Relaxed surfaces of SnIn5Sb6Na6 (P31m)

Miller indices refer to the conventional cell with roughly a = 8.1 Å, c = 9.9 Å. A slab's termination, or an adsorbate's site, needn't be the most stable one. Unless it was free, the lattice is the bulk crystal's, which may come from another functional.

A (0001) slab (5 In, 6 Na, 6 Sb and 1 Sn atoms), relaxed in r2SCAN with the first 9 atoms held:
18
Lattice="8.176 0 0 -4.088 7.0806 0 0 0 22.8643" pbc="T T F"
Na 5.489 0 6.187
Na 1.344 2.327 6.187
Na -2.744 4.753 6.187
Sb 2.76 0 7.613
Sb -1.38 2.39 7.613
Sb 2.708 4.691 7.613
Sn 0 0 8.759
In 4.088 2.36 8.81
In 0 4.72 8.81
In 4.088 2.36 11.619
In 0 4.72 11.619
In 0 0 11.657
Sb 5.438 0 12.777
Sb 1.369 2.371 12.777
Sb -2.719 4.709 12.777
Na 2.717 0 14.197
Na -1.359 2.353 14.197
Na 2.729 4.727 14.197

A (0001) slab with H added as an adsorbate (1 H, 5 In, 6 Na, 6 Sb and 1 Sn atoms), relaxed in r2SCAN with the first 9 atoms held:
19
Lattice="8.176 0 0 -4.088 7.0806 0 0 0 22.8643" pbc="T T F"
Na 2.717 0 6.167
Na -1.359 2.353 6.167
Na 2.729 4.727 6.167
Sb 5.438 0 7.587
Sb 1.369 2.371 7.587
Sb -2.719 4.709 7.587
In 0 0 8.707
In 4.088 2.36 8.745
In 0 4.72 8.745
Sn 0 0 11.548
In 4.088 2.36 11.532
In 0 4.72 11.559
Sb 2.644 0.084 12.695
Sb 6.782 2.248 12.695
Sb 2.838 4.749 12.695
Na 1.006 2.967 14.592
Na -2.021 4.726 14.592
Na 1.015 6.468 14.592
H 0 4.72 15.531

A (0001) slab with H added as an adsorbate (1 H, 5 In, 6 Na, 6 Sb and 1 Sn atoms), relaxed in r2SCAN with the first 9 atoms held:
19
Lattice="8.176 0 0 -4.088 7.0806 0 0 0 22.8643" pbc="T T F"
Na 2.717 0 6.167
Na -1.359 2.353 6.167
Na 2.729 4.727 6.167
Sb 5.438 0 7.587
Sb 1.369 2.371 7.587
Sb -2.719 4.709 7.587
In 0 0 8.707
In 4.088 2.36 8.745
In 0 4.72 8.745
In 4.088 2.36 11.54
In 0 4.72 11.54
Sn 0 0 11.556
Sb 2.742 0 12.673
Sb -1.371 2.375 12.673
Sb 2.717 4.706 12.673
Na 6.205 0 14.655
Na 0.985 1.707 14.655
Na -3.102 5.374 14.655
H 0 0 15.671

A (0001) slab with H added as an adsorbate (1 H, 5 In, 6 Na, 6 Sb and 1 Sn atoms), relaxed in r2SCAN with the first 9 atoms held:
19
Lattice="8.176 0 0 -4.088 7.0806 0 0 0 22.8643" pbc="T T F"
Na 5.489 0 6.187
Na 1.344 2.327 6.187
Na -2.744 4.753 6.187
Sb 2.76 0 7.613
Sb -1.38 2.39 7.613
Sb 2.708 4.691 7.613
Sn 0 0 8.759
In 4.088 2.36 8.81
In 0 4.72 8.81
In 4.088 2.36 11.61
In 0 4.72 11.61
In 0 0 11.674
Sb 5.4 0 12.66
Sb 1.388 2.404 12.66
Sb -2.7 4.677 12.66
Na 1.999 0 14.614
Na -1 1.731 14.614
Na 3.088 5.349 14.614
H 0 0 15.599

A (0001) slab (5 In, 6 Na, 6 Sb and 1 Sn atoms), relaxed in r2SCAN with the first 9 atoms held:
18
Lattice="8.176 0 0 -4.088 7.0806 0 0 0 22.8643" pbc="T T F"
Na 2.717 0 6.167
Na -1.359 2.353 6.167
Na 2.729 4.727 6.167
Sb 5.438 0 7.587
Sb 1.369 2.371 7.587
Sb -2.719 4.709 7.587
In 0 0 8.707
In 4.088 2.36 8.745
In 0 4.72 8.745
In 4.088 2.36 11.544
Sn 0 0 11.61
In 0 4.72 11.551
Sb 2.764 0.008 12.761
Sb 6.787 2.39 12.761
Sb 2.712 4.683 12.761
Na 1.328 2.325 14.184
Na -2.739 4.768 14.184
Na 1.41 7.068 14.184

A (0001) slab with CO added as an adsorbate (1 C, 5 In, 6 Na, 1 O, 6 Sb and 1 Sn atoms), relaxed in r2SCAN with the first 9 atoms held:
20
Lattice="8.176 0 0 -4.088 7.0806 0 0 0 22.8643" pbc="T T F"
Na 2.717 0 6.167
Na -1.359 2.353 6.167
Na 2.729 4.727 6.167
Sb 5.438 0 7.587
Sb 1.369 2.371 7.587
Sb -2.719 4.709 7.587
In 0 0 8.707
In 4.088 2.36 8.745
In 0 4.72 8.745
Sn 0.013 0.022 11.61
In 4.105 2.367 11.553
In -0.002 4.739 11.553
Sb 2.722 4.715 12.741
Sb 2.761 0.014 12.775
Sb -1.369 2.398 12.775
Na 5.504 0.005 14.197
Na -2.747 4.77 14.197
Na 1.369 2.371 14.273
C 0.597 1.033 16.338
O 0.148 0.257 17.04

A (0001) slab with CO added as an adsorbate (1 C, 5 In, 6 Na, 1 O, 6 Sb and 1 Sn atoms), relaxed in r2SCAN with the first 9 atoms held:
20
Lattice="8.176 0 0 -4.088 7.0806 0 0 0 22.8643" pbc="T T F"
Na 2.717 0 6.167
Na -1.359 2.353 6.167
Na 2.729 4.727 6.167
Sb 5.438 0 7.587
Sb 1.369 2.371 7.587
Sb -2.719 4.709 7.587
In 0 0 8.707
In 4.088 2.36 8.745
In 0 4.72 8.745
In 4.105 2.365 11.552
In 0.024 4.716 11.552
Sn -4.076 7.074 11.609
Sb -1.321 7.079 12.746
Sb -1.36 2.38 12.756
Sb 2.729 4.69 12.781
Na 1.411 7.078 14.2
Na 1.343 2.326 14.276
Na -2.71 4.748 14.295
C -2.843 6.761 15.905
O 1.095 0.746 16.309

A (0001) slab (5 In, 6 Na, 6 Sb and 1 Sn atoms), relaxed in HSE06+D4 with the first 9 atoms held:
18
Lattice="8.176 0 0 -4.088 7.0806 0 0 0 22.8643" pbc="T T F"
Na 2.717 0 6.167
Na -1.359 2.353 6.167
Na 2.729 4.727 6.167
Sb 5.438 0 7.587
Sb 1.369 2.371 7.587
Sb -2.719 4.709 7.587
In 0 0 8.707
In 4.088 2.36 8.745
In 0 4.72 8.745
In 4.088 2.36 11.521
In 0 4.72 11.521
Sn 0 0 11.572
Sb 2.757 0 12.686
Sb -1.378 2.388 12.686
Sb 2.71 4.693 12.686
Na 5.491 0 14.113
Na 1.343 2.325 14.113
Na -2.745 4.755 14.113

A (0001) slab with CO added as an adsorbate (1 C, 5 In, 6 Na, 1 O, 6 Sb and 1 Sn atoms), relaxed in HSE06+D4 with the first 9 atoms held:
20
Lattice="8.176 0 0 -4.088 7.0806 0 0 0 22.8643" pbc="T T F"
Na 2.717 0 6.167
Na -1.359 2.353 6.167
Na 2.729 4.727 6.167
Sb 5.438 0 7.587
Sb 1.369 2.371 7.587
Sb -2.719 4.709 7.587
In 0 0 8.707
In 4.088 2.36 8.745
In 0 4.72 8.745
In 4.089 2.321 11.518
In 0.039 4.722 11.519
Sn -4.057 7.063 11.573
Sb -1.358 2.363 12.641
Sb 2.746 4.686 12.688
Sb -1.313 7.051 12.718
Na 1.342 2.359 14.108
Na 1.436 7.074 14.119
Na 5.47 4.638 14.245
C -3.075 6.657 15.936
O 0.801 0.619 16.323
